Relaxed structures from a DFT study of these cases:
- an O vacancy with added H near the interface of amorphous SiO2 on amorphous InGaZnO4 (model 2)
- an O vacancy near the interface of amorphous SiO2 on amorphous InGaZnO4 (model 2)

They can include metastable forms and reference structures, such as a clean host or a free molecule. Learned potentials proposed many of the starting structures, and made any amorphous part.

A periodic cell (Ga20HIn20O149Si35Zn20, charge -1), relaxed in r2SCAN:
245
Lattice="11 0 0 0 11 0 0 0 26.7144" pbc="T T T"
In 8.276 5.859 0.115
O 3.351 9.055 0.131
O 7.018 1.423 0.224
In 0.051 8.99 0.185
Zn 9.017 1.167 0.264
O 7.233 3.982 0.481
Zn 10.567 3.649 0.671
O 6.589 6.98 0.777
O 9.749 10.527 0.961
O 6.746 9.589 1.056
Ga 2.519 10.595 1.102
Zn 2.608 7.539 1.265
O 9.719 7.769 1.303
Zn 6.072 0.414 1.573
O 3.913 6.244 1.727
O 4.207 0.008 1.818
O 9.465 2.415 1.803
Zn 2.23 2.622 1.764
O 1.427 9.213 1.822
O 0.909 4.131 2.029
O 1.565 0.891 2.142
O 8.983 5.326 2.083
In 8.498 9.199 2.316
Zn 10.645 6.491 2.416
Zn 10.507 0.758 2.474
In 7.825 3.436 2.604
In 5.646 6.694 2.674
O 3.519 3.361 2.9
O 1.441 6.856 2.926
O 6.502 1.863 3.196
In 2.8 5.262 3.25
O 7.435 7.633 3.491
Ga 4.468 10.222 3.494
O 8.881 10.835 3.532
O 6.672 5.042 3.655
Ga 1.569 8.582 3.674
O 3.472 8.712 3.732
O 6.287 10.195 3.771
In 0.018 3.644 3.875
Ga 8.424 5.962 3.88
Zn 4.727 2.378 3.994
Zn 1.856 0.834 4.294
O 0.109 1.647 4.253
O 9.05 4.064 4.407
O 10.026 6.707 4.427
O 3.793 0.621 4.496
Ga 7.282 0.657 4.48
O 4.386 6.252 4.474
O 0.855 10.019 4.629
O 1.543 4.648 5.102
Zn 6.836 8.672 5.149
Zn 10.032 0.102 5.165
Ga 5.681 5.124 5.367
Ga 3.663 7.714 5.509
O 8.58 1.366 5.637
O 4.533 3.603 5.581
O 1.741 7.784 5.563
O 4.984 9.016 5.985
O 8.27 9.579 6.112
O 6.137 0.964 6.212
Ga 2.741 3.599 6.162
In 0.207 6.327 6.151
O 6.615 6.729 6.151
O 2.32 1.781 6.302
In 8.997 3.258 6.439
In 4.244 0.088 6.523
O 6.986 4.221 6.451
Ga 1.035 9.481 6.487
O 10.929 10.974 6.953
O 3.943 6.674 7.074
O 9.502 5.309 7.167
Zn 7.835 0.389 7.302
Zn 6.113 2.669 7.295
O 2.642 9.876 7.277
Ga 0.854 1.476 7.447
O 10.858 3.017 7.437
Ga 7.684 5.792 7.367
Zn 5.535 7.752 7.522
O 10.83 8.31 7.47
Ga 9.013 8.832 7.591
O 2.797 4.093 7.923
O 8.024 2.257 8.143
O 1.05 6.091 8.222
Ga 2.949 5.928 8.4
O 8.157 7.413 8.405
O 4.397 0.609 8.593
Zn 10.979 4.503 8.683
O 8.361 10.134 8.8
Zn 3.325 2.485 8.899
O 5.389 3.038 9.04
O 1.639 1.422 9.118
O 7.172 5.231 9.122
O 5.392 8.73 9.096
Ga 0.655 7.805 9.248
In 3.507 9.704 9.183
O 2.57 7.731 9.589
Ga 8.596 2.698 9.815
O 4.145 5.724 9.846
Ga 8.707 6.164 9.842
Ga 5.63 4.619 9.957
O 0.535 9.57 10.048
Zn 9.866 10.557 9.989
O 9.94 1.494 10.219
O 9.489 4.376 10.175
O 10.321 7.066 10.268
In 7.053 8.935 10.295
In 5.248 1.287 10.452
Ga 0.677 1.989 10.555
O 3.675 2.617 10.885
O 1.045 3.802 10.876
O 7.351 2.152 11.103
Ga 3.701 7.09 11.139
O 3.524 10.607 11.079
O 7.893 7.114 11.223
O 6.136 10.596 11.369
O 8.786 9.729 11.525
Ga 2.747 3.918 11.679
O 5.855 4.729 11.807
In 1.594 10.118 11.767
Zn 10.587 4.674 11.92
O 5.309 7.83 11.903
O 0.912 1.092 12.133
O 2.971 5.7 12.256
In 9.683 7.938 12.264
O 2.73 8.288 12.314
In 7.751 0.421 12.38
Zn 6.883 3.357 12.661
In 4.463 9.649 12.749
In 6.704 6.401 12.793
O 10.792 6.286 12.887
Zn 1.478 7.051 13.17
O 0.328 9.056 13.359
O 6.285 1.761 13.51
O 2.634 3.432 13.47
O 8.078 4.681 13.523
O 10.348 3.384 13.593
O 2.452 10.533 13.835
O 8.988 0.692 13.923
In 1.02 2.088 13.922
O 8.197 7.562 13.887
In 3.53 5.112 14.244
O 5.587 10.417 14.287
Si 9.18 4.03 14.537
O 5.344 6.234 14.484
Si 1.169 9.864 14.521
Si 5.676 0.946 14.774
O 0.197 0.067 15.069
O 2.222 6.516 15.089
O 4.235 1.582 15.192
Si 9.559 10.971 15.207
Si 8.233 8.085 15.41
O 9.019 9.479 15.433
O 8.32 3.017 15.481
O 9.895 4.979 15.66
O 4.084 8.246 15.699
O 1.719 2.455 15.787
Si 5.358 7.25 15.775
O 1.497 8.933 15.802
O 6.683 8.124 15.917
O 6.625 1.125 16.105
Si 3.262 2.439 16.118
Si 2.565 7.766 16.067
O 3.951 4.019 16.172
Si 8.008 1.843 16.538
O 8.983 7.21 16.542
O 9.221 0.781 16.566
Si 9.508 5.768 17.002
O 5.135 6.251 17.04
Si 4.697 4.762 17.458
O 2.556 7.454 17.648
O 3.372 1.97 17.659
O 5.98 3.943 17.92
O 8.364 5.046 17.902
O 10.78 5.971 17.993
O 7.988 2.423 18.057
O 0.99 0.744 18.36
Si 7.473 3.866 18.536
O 3.673 4.807 18.69
Si 2.24 1.738 18.765
O 10.468 9.531 18.923
Si 2.573 7.837 19.207
O 1.551 3.103 19.269
Si 0.082 10.952 19.434
O 2.901 9.395 19.458
Si 10.928 6.337 19.562
H 8.052 9.04 19.635
O 1.169 7.333 19.817
O 3.111 1.022 19.94
O 3.686 7.022 20.042
Si 9.454 8.799 19.998
O 9.806 0.763 20.084
O 9.649 7.196 20.083
O 7.451 3.986 20.156
Si 3.798 5.422 20.187
O 0.095 4.976 20.425
Si 2.673 10.589 20.535
Si 1.286 3.898 20.648
O 1.067 10.681 20.728
O 5.238 5.2 20.816
O 2.634 4.715 21.058
Si 6.564 4.532 21.399
O 9.788 9.548 21.442
Si 9.389 0.159 21.539
O 0.907 2.796 21.754
O 7.785 10.891 21.814
O 3.484 10.359 21.883
O 7.363 5.706 22.189
O 6.081 3.299 22.324
O 9.991 1.148 22.658
O 5.786 9.556 22.798
Si 7.344 9.804 22.933
Si 0.113 2.275 23.061
Si 4.505 10.54 23.099
O 5.107 1.031 23.263
O 8.077 8.181 23.305
O 9.638 6.079 23.526
Si 8.045 6.359 23.496
Si 5.444 2.584 23.62
O 10.437 3.584 23.728
O 1.159 1.547 24.058
O 4.046 3.233 24.169
O 1.075 5.633 24.309
O 8.047 10.338 24.303
Si 10.556 5.058 24.413
O 3.766 9.999 24.409
Si 8.838 8.966 24.732
O 6.567 2.759 24.774
O 3.184 7.383 24.758
O 7.393 5.97 24.868
O 10.387 8.961 24.898
Si 2.123 6.288 25.382
Si 3.908 8.71 25.395
O 5.52 8.494 25.531
Si 1.128 1.421 25.688
Si 3.552 3.49 25.707
O 3.019 4.995 25.877
O 10.043 4.967 25.961
O 8.082 8.304 25.966
O 10.717 2.003 26.204
O 2.336 2.484 26.218
O 1.5 10.951 26.231
Si 6.418 2.843 26.398
O 1.307 7.037 26.554
O 4.807 3.064 26.657
Si 6.612 8.392 26.704

A periodic cell (Ga20HIn20O149Si35Zn20, charge +3), relaxed in r2SCAN:
245
Lattice="11 0 0 0 11 0 0 0 26.7144" pbc="T T T"
In 8.308 5.857 0.14
O 3.403 9.055 0.108
O 7.039 1.435 0.194
In 0.084 8.988 0.18
Zn 9.031 1.172 0.282
O 7.253 3.988 0.49
Zn 10.59 3.637 0.677
O 6.617 6.997 0.754
O 9.76 10.512 0.938
O 6.752 9.602 1.028
Ga 2.547 10.586 1.105
Zn 2.641 7.54 1.247
O 9.719 7.76 1.272
Zn 6.072 0.431 1.537
O 3.94 6.243 1.711
O 4.225 0.01 1.822
O 9.49 2.413 1.818
Zn 2.249 2.602 1.779
O 1.46 9.197 1.81
O 0.924 4.124 2.041
O 1.577 0.873 2.141
O 9.02 5.32 2.089
In 8.495 9.202 2.289
Zn 10.666 6.503 2.401
Zn 10.531 0.734 2.476
In 7.843 3.431 2.606
In 5.677 6.669 2.651
O 3.518 3.362 2.917
O 1.459 6.851 2.909
O 6.515 1.869 3.19
In 2.814 5.266 3.235
O 7.454 7.624 3.468
Ga 4.492 10.221 3.497
O 8.905 10.821 3.511
O 6.707 5.038 3.649
Ga 1.594 8.574 3.667
O 3.491 8.712 3.723
O 6.313 10.192 3.754
In 0.028 3.617 3.859
Ga 8.448 5.958 3.877
Zn 4.74 2.377 4.002
Zn 1.873 0.828 4.312
O 0.123 1.635 4.251
O 9.082 4.059 4.402
O 4.411 6.255 4.442
O 10.051 6.697 4.415
O 3.814 0.617 4.498
Ga 7.295 0.653 4.468
O 0.869 10.007 4.615
O 1.526 4.645 5.079
Zn 6.857 8.67 5.136
Zn 10.034 0.085 5.161
Ga 5.686 5.131 5.364
Ga 3.682 7.715 5.489
O 1.753 7.768 5.547
O 8.591 1.367 5.614
O 4.526 3.623 5.566
O 5.006 9.015 5.961
Ga 2.736 3.607 6.146
O 6.631 6.73 6.127
O 8.296 9.579 6.086
O 6.151 0.972 6.199
In 0.206 6.347 6.154
O 2.315 1.794 6.272
In 8.996 3.257 6.431
O 6.992 4.221 6.433
In 4.274 0.077 6.518
Ga 1.047 9.486 6.474
O 10.945 10.977 6.934
O 3.964 6.66 7.038
O 9.51 5.317 7.114
O 2.663 9.87 7.247
Zn 7.851 0.394 7.291
Zn 6.125 2.673 7.295
Ga 0.856 1.488 7.427
O 10.863 3.031 7.404
Ga 7.695 5.794 7.351
O 10.836 8.316 7.446
Zn 5.544 7.75 7.504
Ga 9.015 8.834 7.579
O 2.782 4.107 7.901
O 8.029 2.26 8.125
O 1.046 6.096 8.19
Ga 2.951 5.945 8.37
O 8.164 7.407 8.379
O 4.394 0.621 8.573
Zn 0.001 4.496 8.678
O 8.36 10.132 8.779
Zn 3.314 2.511 8.894
O 5.377 3.053 9.022
O 1.636 1.444 9.097
O 7.176 5.23 9.101
O 5.394 8.749 9.059
Ga 0.65 7.815 9.237
In 3.504 9.715 9.165
O 2.564 7.741 9.543
Ga 8.595 2.707 9.8
O 4.148 5.745 9.812
Ga 8.703 6.172 9.833
Ga 5.627 4.635 9.94
O 0.531 9.581 10.032
Zn 9.857 10.559 9.976
O 9.497 4.384 10.137
O 9.934 1.497 10.204
O 10.315 7.076 10.249
In 7.029 8.935 10.293
In 5.241 1.306 10.432
Ga 0.671 1.993 10.541
O 1.042 3.809 10.849
O 3.678 2.633 10.878
O 3.505 10.62 11.048
O 7.336 2.169 11.072
Ga 3.695 7.096 11.108
O 7.881 7.116 11.211
O 6.124 10.617 11.329
O 8.765 9.731 11.501
Ga 2.735 3.919 11.678
O 5.839 4.754 11.789
In 1.581 10.132 11.757
Zn 10.589 4.684 11.898
O 5.306 7.855 11.851
O 0.913 1.107 12.122
O 2.956 5.714 12.221
In 7.741 0.434 12.348
In 9.654 7.944 12.261
O 2.722 8.295 12.273
Zn 6.846 3.366 12.641
In 4.444 9.661 12.71
In 6.677 6.421 12.79
O 10.77 6.294 12.869
Zn 1.445 7.092 13.135
O 0.315 9.055 13.345
O 6.283 1.748 13.463
O 2.601 3.474 13.477
O 8.028 4.683 13.528
O 10.303 3.374 13.55
O 2.441 10.516 13.82
O 8.926 0.66 13.934
In 0.987 2.109 13.912
O 8.161 7.577 13.883
In 3.487 5.183 14.217
O 5.546 10.413 14.257
Si 9.144 4.012 14.508
O 5.272 6.342 14.472
Si 1.146 9.88 14.509
Si 5.66 0.945 14.729
O 0.174 0.096 15.032
O 4.235 1.631 15.121
O 2.182 6.568 15.091
Si 9.539 10.954 15.201
Si 8.202 8.09 15.409
O 8.311 3.005 15.485
O 9.056 9.445 15.457
O 9.884 4.958 15.628
O 1.712 2.469 15.774
Si 5.316 7.316 15.796
O 4.022 8.293 15.838
O 1.439 8.978 15.826
O 6.654 8.176 15.92
Si 3.27 2.5 16.034
O 6.601 1.102 16.069
O 3.934 4.089 16.118
Si 2.492 7.8 16.092
Si 7.978 1.817 16.516
O 8.916 7.168 16.541
O 9.201 0.758 16.574
Si 9.465 5.731 16.956
O 5.119 6.295 17.053
Si 4.684 4.795 17.422
O 3.429 2.071 17.593
O 2.358 7.456 17.699
O 5.967 3.962 17.858
O 8.406 4.99 17.942
O 10.768 5.936 17.967
O 7.929 2.377 18.054
O 1.016 0.838 18.207
Si 7.434 3.835 18.511
Si 2.277 1.82 18.654
O 3.673 4.835 18.678
O 10.566 9.584 18.851
O 1.52 3.123 19.233
Si 2.464 7.897 19.216
Si 0.1 0.08 19.259
Si 10.779 6.212 19.526
O 2.861 9.422 19.479
O 3.132 1.076 19.833
O 0.872 7.606 19.875
O 9.796 0.722 20.031
O 9.579 7.22 20.033
O 7.371 3.957 20.135
O 3.348 6.959 20.145
Si 10.451 8.588 20.116
Si 3.764 5.395 20.19
O 0.184 5.005 20.469
Si 2.683 10.69 20.487
O 1.055 10.81 20.607
Si 1.329 3.836 20.66
O 5.237 5.349 20.788
H 7.338 0.001 21.014
O 2.703 4.568 21.09
Si 6.506 4.552 21.371
Si 9.689 0.046 21.495
O 10.097 9.44 21.459
O 7.963 10.615 21.648
O 0.879 2.73 21.726
O 3.455 10.472 21.854
O 7.372 5.654 22.192
O 5.966 3.336 22.287
O 5.789 9.608 22.621
O 10.063 1.051 22.659
Si 7.327 9.597 22.932
Si 0.153 2.248 23.09
Si 4.5 10.58 23.065
O 5.162 1.038 23.24
O 8.082 8.115 23.263
O 9.658 6.031 23.507
Si 8.061 6.267 23.505
Si 5.417 2.614 23.622
O 10.454 3.548 23.726
O 1.2 1.528 24.076
O 4.005 3.195 24.19
O 8.094 10.315 24.152
O 1.092 5.615 24.302
O 3.799 9.966 24.349
Si 10.582 5.028 24.422
O 3.209 7.364 24.745
Si 8.893 8.98 24.723
O 6.56 2.809 24.752
O 7.422 5.958 24.894
O 10.436 8.981 24.858
Si 2.139 6.28 25.379
Si 3.936 8.692 25.368
O 5.563 8.504 25.468
Si 1.148 1.404 25.717
Si 3.552 3.481 25.736
O 3.015 4.986 25.899
O 8.098 8.351 25.929
O 10.061 4.947 25.963
O 10.73 1.991 26.204
O 1.518 10.925 26.235
O 2.345 2.468 26.261
Si 6.435 2.864 26.388
O 1.321 7.053 26.537
O 4.825 3.068 26.665
Si 6.625 8.406 26.677

A periodic cell (Ga20HIn20O149Si35Zn20, charge +3), relaxed in r2SCAN:
245
Lattice="11 0 0 0 11 0 0 0 26.7144" pbc="T T T"
In 8.297 5.861 0.125
In 0.072 9.012 0.129
O 3.387 9.064 0.108
O 7.022 1.446 0.203
Zn 9.013 1.186 0.265
O 7.246 3.995 0.487
Zn 10.583 3.653 0.667
O 6.605 6.99 0.761
O 9.746 10.52 0.895
O 6.745 9.6 1.038
Ga 2.534 10.585 1.101
Zn 2.622 7.549 1.241
O 9.736 7.78 1.257
Zn 6.061 0.43 1.532
O 3.926 6.252 1.703
O 4.212 0.016 1.818
O 9.483 2.421 1.804
Zn 2.246 2.607 1.772
O 1.436 9.204 1.799
O 0.921 4.132 2.03
O 1.564 0.88 2.123
O 9.018 5.333 2.075
In 8.503 9.205 2.275
Zn 10.663 6.516 2.387
Zn 10.524 0.745 2.457
In 7.837 3.438 2.597
In 5.665 6.674 2.649
O 3.508 3.365 2.918
O 1.454 6.858 2.901
O 6.51 1.879 3.188
In 2.808 5.272 3.227
O 7.452 7.632 3.46
Ga 4.485 10.227 3.492
O 8.908 10.828 3.49
O 6.702 5.045 3.642
Ga 1.584 8.584 3.655
O 3.483 8.719 3.715
In 0.024 3.627 3.849
O 6.307 10.201 3.751
Ga 8.444 5.966 3.864
Zn 4.735 2.383 3.998
O 0.12 1.644 4.238
Zn 1.867 0.837 4.307
O 9.078 4.065 4.389
O 4.405 6.26 4.436
O 10.048 6.702 4.405
O 3.808 0.623 4.494
Ga 7.29 0.661 4.459
O 0.865 10.016 4.608
Zn 10.034 0.091 5.146
O 1.521 4.651 5.072
Zn 6.854 8.675 5.127
Ga 5.683 5.135 5.358
Ga 3.673 7.721 5.482
O 1.745 7.776 5.537
O 8.588 1.368 5.602
O 4.522 3.629 5.561
O 5.001 9.018 5.953
Ga 2.731 3.612 6.141
In 0.203 6.352 6.144
O 6.627 6.732 6.122
O 8.293 9.583 6.079
O 6.148 0.975 6.194
O 2.31 1.799 6.266
In 8.992 3.259 6.419
O 6.99 4.223 6.425
In 4.271 0.08 6.513
Ga 1.043 9.49 6.467
O 10.94 10.981 6.925
O 3.956 6.665 7.03
O 9.507 5.319 7.104
O 2.659 9.871 7.242
Zn 7.85 0.394 7.282
Zn 6.124 2.675 7.289
Ga 7.693 5.796 7.344
Ga 0.852 1.49 7.42
O 10.857 3.032 7.393
O 10.832 8.319 7.439
Zn 5.539 7.752 7.496
Ga 9.011 8.835 7.571
O 2.78 4.11 7.897
O 8.029 2.26 8.116
O 1.041 6.096 8.18
Ga 2.948 5.948 8.366
O 8.164 7.408 8.374
O 4.391 0.617 8.569
Zn 10.99 4.5 8.663
O 8.357 10.132 8.773
Zn 3.312 2.511 8.888
O 5.375 3.051 9.015
O 1.634 1.445 9.089
O 7.175 5.23 9.093
O 5.392 8.745 9.056
Ga 0.647 7.813 9.229
In 3.502 9.711 9.159
O 2.561 7.736 9.536
Ga 8.595 2.703 9.793
O 4.149 5.745 9.805
Ga 8.701 6.17 9.827
Ga 5.627 4.633 9.934
O 0.529 9.578 10.027
Zn 9.855 10.556 9.973
O 9.497 4.381 10.129
O 9.934 1.494 10.198
O 10.315 7.072 10.244
In 7.029 8.933 10.285
In 5.243 1.303 10.424
Ga 0.671 1.987 10.537
O 3.677 2.627 10.871
O 1.042 3.801 10.853
O 3.503 10.611 11.044
O 7.336 2.165 11.065
Ga 3.696 7.089 11.105
O 7.88 7.114 11.205
O 6.122 10.613 11.323
O 8.763 9.726 11.496
Ga 2.735 3.909 11.677
O 5.841 4.749 11.783
In 1.58 10.121 11.753
Zn 10.587 4.681 11.89
O 5.306 7.849 11.852
O 0.915 1.098 12.117
O 2.96 5.703 12.22
In 7.738 0.429 12.346
In 9.654 7.94 12.256
O 2.72 8.284 12.266
Zn 6.851 3.362 12.636
In 4.445 9.657 12.708
In 6.679 6.416 12.785
O 10.768 6.288 12.864
Zn 1.448 7.075 13.124
O 0.317 9.044 13.343
O 6.284 1.746 13.462
O 2.604 3.458 13.474
O 8.033 4.686 13.518
O 10.309 3.383 13.553
O 2.449 10.496 13.817
O 8.953 0.67 13.908
In 0.979 2.103 13.904
O 8.163 7.57 13.88
In 3.495 5.162 14.215
O 5.561 10.406 14.25
Si 9.144 4.017 14.506
O 5.278 6.317 14.471
Si 1.15 9.865 14.506
Si 5.665 0.938 14.728
O 0.181 0.081 15.03
O 4.23 1.608 15.116
O 2.186 6.548 15.084
Si 9.543 10.96 15.185
Si 8.203 8.092 15.403
O 9.038 9.458 15.437
O 8.302 3.007 15.469
O 9.875 4.96 15.639
O 1.703 2.453 15.767
Si 5.322 7.289 15.797
O 4.03 8.269 15.835
O 1.446 8.96 15.824
O 6.657 8.151 15.922
Si 3.261 2.473 16.029
O 6.604 1.108 16.067
O 3.933 4.058 16.121
Si 2.499 7.78 16.081
Si 7.983 1.822 16.51
O 8.942 7.19 16.538
O 9.208 0.768 16.553
Si 9.445 5.739 16.959
O 5.12 6.263 17.051
Si 4.681 4.765 17.424
O 3.405 2.025 17.584
O 2.367 7.428 17.691
O 5.954 3.932 17.886
O 8.365 5.017 17.931
O 7.96 2.393 18.042
O 10.738 5.934 17.997
O 0.984 0.803 18.262
Si 7.434 3.832 18.518
Si 2.266 1.787 18.659
O 3.658 4.81 18.673
O 10.455 9.601 18.989
O 1.52 3.099 19.233
Si 2.521 7.875 19.201
Si 0.107 0.07 19.363
O 2.944 9.391 19.454
Si 10.793 6.181 19.553
O 3.13 1.059 19.837
O 0.909 7.602 19.871
O 9.841 0.75 20.138
O 7.405 3.961 20.143
O 9.628 7.195 20.148
Si 3.777 5.353 20.189
O 3.351 6.917 20.153
Si 10.519 8.542 20.174
O 0.221 4.988 20.492
Si 2.742 10.649 20.476
O 1.114 10.698 20.619
Si 1.349 3.797 20.668
O 5.255 5.323 20.762
O 2.73 4.516 21.099
Si 6.527 4.55 21.373
Si 9.464 0.172 21.582
O 10.258 9.406 21.628
O 0.864 2.694 21.721
O 8.003 10.512 21.665
O 3.468 10.444 21.861
O 7.376 5.675 22.182
O 5.978 3.348 22.297
H 10.564 9.094 22.515
O 9.992 1.107 22.739
O 5.764 9.573 22.666
Si 7.318 9.666 22.884
Si 0.139 2.27 23.107
Si 4.515 10.571 23.074
O 5.143 1.044 23.251
O 8.069 8.14 23.275
O 9.655 6.075 23.495
Si 8.05 6.309 23.495
Si 5.414 2.613 23.62
O 10.472 3.595 23.715
O 1.186 1.53 24.074
O 4.004 3.213 24.185
O 7.967 10.321 24.226
O 1.086 5.67 24.272
Si 10.58 5.074 24.41
O 3.784 9.987 24.364
O 3.212 7.379 24.739
Si 8.8 8.995 24.719
O 10.364 9.017 24.734
O 6.552 2.812 24.756
O 7.421 5.96 24.881
Si 2.134 6.303 25.365
Si 3.935 8.71 25.37
O 5.553 8.502 25.488
Si 1.136 1.409 25.715
Si 3.54 3.491 25.727
O 2.977 4.99 25.89
O 10.069 4.979 25.953
O 8.103 8.325 25.963
O 10.72 2.008 26.193
O 1.485 10.919 26.225
O 2.343 2.462 26.252
Si 6.42 2.873 26.388
O 1.304 7.09 26.508
O 4.811 3.092 26.665
Si 6.615 8.401 26.691

A periodic cell (Ga20HIn20O149Si35Zn20, charge +3), relaxed in r2SCAN:
245
Lattice="11 0 0 0 11 0 0 0 26.7144" pbc="T T T"
O 3.364 9.044 0.094
In 0.029 9.008 0.178
Zn 9.03 1.214 0.299
O 7.031 1.569 0.262
In 8.47 6.012 0.429
O 7.304 4.125 0.516
Zn 10.623 3.637 0.74
O 6.589 6.934 0.763
O 6.77 9.588 0.826
O 9.705 10.517 0.943
Ga 2.521 10.577 1.078
Zn 2.595 7.525 1.234
O 9.625 7.76 1.291
Zn 6.03 0.428 1.424
O 3.894 6.228 1.7
Zn 2.297 2.574 1.779
O 1.418 9.197 1.798
O 4.22 10.991 1.78
O 9.493 2.431 1.872
O 1.582 0.86 2.141
O 0.971 4.094 2.08
O 9.104 5.315 2.273
In 8.382 9.26 2.297
Zn 10.537 0.725 2.487
Zn 10.614 6.631 2.576
In 7.843 3.438 2.658
In 5.628 6.63 2.666
O 3.551 3.357 2.916
O 1.439 6.867 2.93
O 6.522 1.893 3.224
In 2.767 5.237 3.221
O 7.415 7.619 3.441
Ga 4.513 10.216 3.462
O 8.916 10.833 3.52
O 6.353 10.196 3.641
O 6.697 5.034 3.674
Ga 1.619 8.592 3.668
O 3.513 8.703 3.683
In 10.997 3.601 3.864
Zn 4.754 2.377 4.019
Ga 8.407 5.958 4.011
Zn 1.887 0.828 4.316
O 0.131 1.623 4.255
O 4.384 6.226 4.436
O 3.836 0.599 4.477
Ga 7.307 0.665 4.467
O 9.079 4.062 4.482
O 9.983 6.779 4.522
O 0.892 10.01 4.617
O 1.504 4.638 5.079
Zn 6.871 8.666 5.115
Zn 10.042 0.083 5.174
Ga 5.655 5.116 5.392
Ga 3.688 7.701 5.478
O 1.77 7.761 5.548
O 8.607 1.367 5.629
O 4.509 3.606 5.584
O 5.026 9.005 5.908
Ga 2.715 3.599 6.146
O 6.666 6.714 6.081
O 8.304 9.567 6.064
O 6.167 0.945 6.172
In 0.202 6.338 6.199
O 2.316 1.779 6.254
O 6.974 4.21 6.443
In 4.284 0.068 6.502
In 9.018 3.25 6.487
Ga 1.062 9.472 6.473
O 10.959 10.962 6.936
O 4.013 6.635 7.016
O 9.505 5.309 7.131
O 2.689 9.85 7.227
Zn 7.866 0.383 7.291
Zn 6.134 2.649 7.297
Ga 7.696 5.779 7.348
Ga 0.868 1.471 7.428
O 10.894 3.027 7.441
O 10.845 8.304 7.438
Zn 5.582 7.752 7.472
Ga 9.019 8.818 7.562
O 2.771 4.104 7.9
O 8.028 2.247 8.135
O 1.069 6.089 8.196
Ga 2.979 5.949 8.357
O 8.152 7.402 8.363
O 4.416 0.621 8.547
Zn 0.13 4.442 8.774
O 8.375 10.12 8.757
Zn 3.333 2.503 8.879
O 5.381 3.044 9.015
O 5.417 8.762 9.013
O 1.667 1.416 9.085
O 7.19 5.214 9.093
Ga 0.668 7.812 9.233
In 3.526 9.715 9.15
O 2.589 7.739 9.514
Ga 8.611 2.697 9.809
O 4.171 5.741 9.792
Ga 8.724 6.15 9.814
Ga 5.643 4.624 9.935
O 0.545 9.578 10.01
Zn 9.859 10.545 9.971
O 9.507 4.37 10.146
O 9.958 1.484 10.173
O 10.324 7.072 10.224
In 7.032 8.907 10.282
In 5.244 1.301 10.432
Ga 0.694 1.973 10.521
O 1.05 3.815 10.772
O 3.672 2.625 10.862
O 3.516 10.622 11.024
O 7.346 2.155 11.063
Ga 3.711 7.089 11.089
O 7.893 7.093 11.187
O 6.125 10.6 11.296
O 8.764 9.711 11.478
Ga 2.738 3.925 11.649
In 1.592 10.13 11.734
O 5.845 4.737 11.779
O 5.326 7.853 11.81
Zn 10.59 4.666 11.896
O 0.935 1.108 12.103
O 2.965 5.713 12.193
In 9.661 7.93 12.245
O 2.737 8.29 12.241
In 7.721 0.408 12.339
Zn 6.867 3.357 12.637
In 4.443 9.648 12.692
O 10.793 6.288 12.84
In 6.687 6.407 12.772
Zn 1.457 7.101 13.132
O 0.339 9.045 13.313
O 6.257 1.741 13.424
O 2.575 3.486 13.438
O 10.323 3.376 13.519
O 8.054 4.684 13.491
O 8.171 7.56 13.849
O 2.466 10.504 13.785
O 8.956 0.641 13.874
In 0.993 2.1 13.902
In 3.479 5.182 14.201
O 5.547 10.411 14.22
O 5.273 6.343 14.435
Si 9.161 4.008 14.483
Si 1.168 9.875 14.479
Si 5.648 0.942 14.703
O 0.196 0.097 14.977
O 4.233 1.636 15.117
O 2.189 6.582 15.077
Si 9.561 10.934 15.148
O 8.318 2.975 15.412
Si 8.213 8.078 15.377
O 9.092 9.419 15.393
O 9.894 4.941 15.615
O 1.716 2.473 15.753
Si 5.321 7.328 15.755
O 4.033 8.313 15.775
O 1.449 8.986 15.8
O 6.663 8.184 15.869
O 6.615 1.078 16.015
Si 3.269 2.511 16.033
O 3.912 4.111 16.087
Si 2.512 7.818 16.075
O 9.219 0.736 16.509
Si 7.996 1.787 16.452
O 8.907 7.148 16.507
Si 9.482 5.725 16.944
O 5.103 6.318 17.015
Si 4.7 4.807 17.379
O 3.438 2.127 17.595
O 6.009 3.966 17.697
O 2.405 7.508 17.685
O 8.44 4.969 17.934
O 10.787 5.977 17.938
O 7.957 2.353 17.972
O 1.055 0.906 18.239
Si 7.44 3.795 18.419
Si 2.317 1.87 18.691
O 3.744 4.829 18.677
O 10.622 9.673 18.837
Si 2.512 7.955 19.207
Si 0.149 0.154 19.316
O 1.558 3.169 19.279
Si 10.82 6.3 19.491
O 2.956 9.461 19.493
O 3.208 1.129 19.841
O 0.912 7.678 19.84
O 7.285 3.831 20.028
O 9.618 7.301 19.993
O 9.857 0.809 20.059
O 3.386 6.984 20.111
Si 10.478 8.682 20.099
Si 3.798 5.423 20.179
O 0.219 5.101 20.45
Si 2.76 10.738 20.495
O 1.145 10.853 20.614
Si 1.338 3.918 20.681
O 5.265 5.372 20.796
O 2.73 4.629 21.1
Si 6.546 4.526 21.27
O 10.139 9.523 21.43
Si 9.557 0.109 21.497
O 7.983 10.714 21.715
O 0.838 2.88 21.787
O 7.604 5.635 21.849
O 3.504 10.546 21.885
O 6.048 3.411 22.326
O 10.053 1.107 22.659
O 5.803 9.623 22.706
Si 7.368 9.775 22.855
Si 0.079 2.313 23.096
O 8.088 8.16 23.117
Si 4.556 10.631 23.091
Si 7.853 6.417 23.214
O 5.207 1.093 23.324
Si 5.472 2.677 23.643
O 10.317 3.584 23.774
O 9.278 6.032 23.835
O 1.159 1.645 24.097
O 4.048 3.261 24.193
O 6.61 6.121 24.188
O 0.859 5.706 24.32
O 8.002 10.215 24.295
O 3.835 10.009 24.383
Si 10.388 5.035 24.508
H 6.027 6.822 24.526
O 3.034 7.419 24.688
Si 8.817 8.843 24.663
O 6.595 2.918 24.796
O 10.35 8.879 24.9
Si 1.987 6.32 25.344
Si 3.842 8.692 25.332
O 5.445 8.276 25.449
Si 1.155 1.454 25.719
Si 3.545 3.551 25.716
O 2.888 5.022 25.81
O 7.995 7.997 25.764
O 9.962 4.944 26.083
O 1.497 10.955 26.215
O 10.751 2.029 26.269
O 2.392 2.479 26.271
Si 6.449 3.009 26.424
O 1.236 7.074 26.56
Si 6.578 8.299 26.609
O 4.835 3.251 26.677
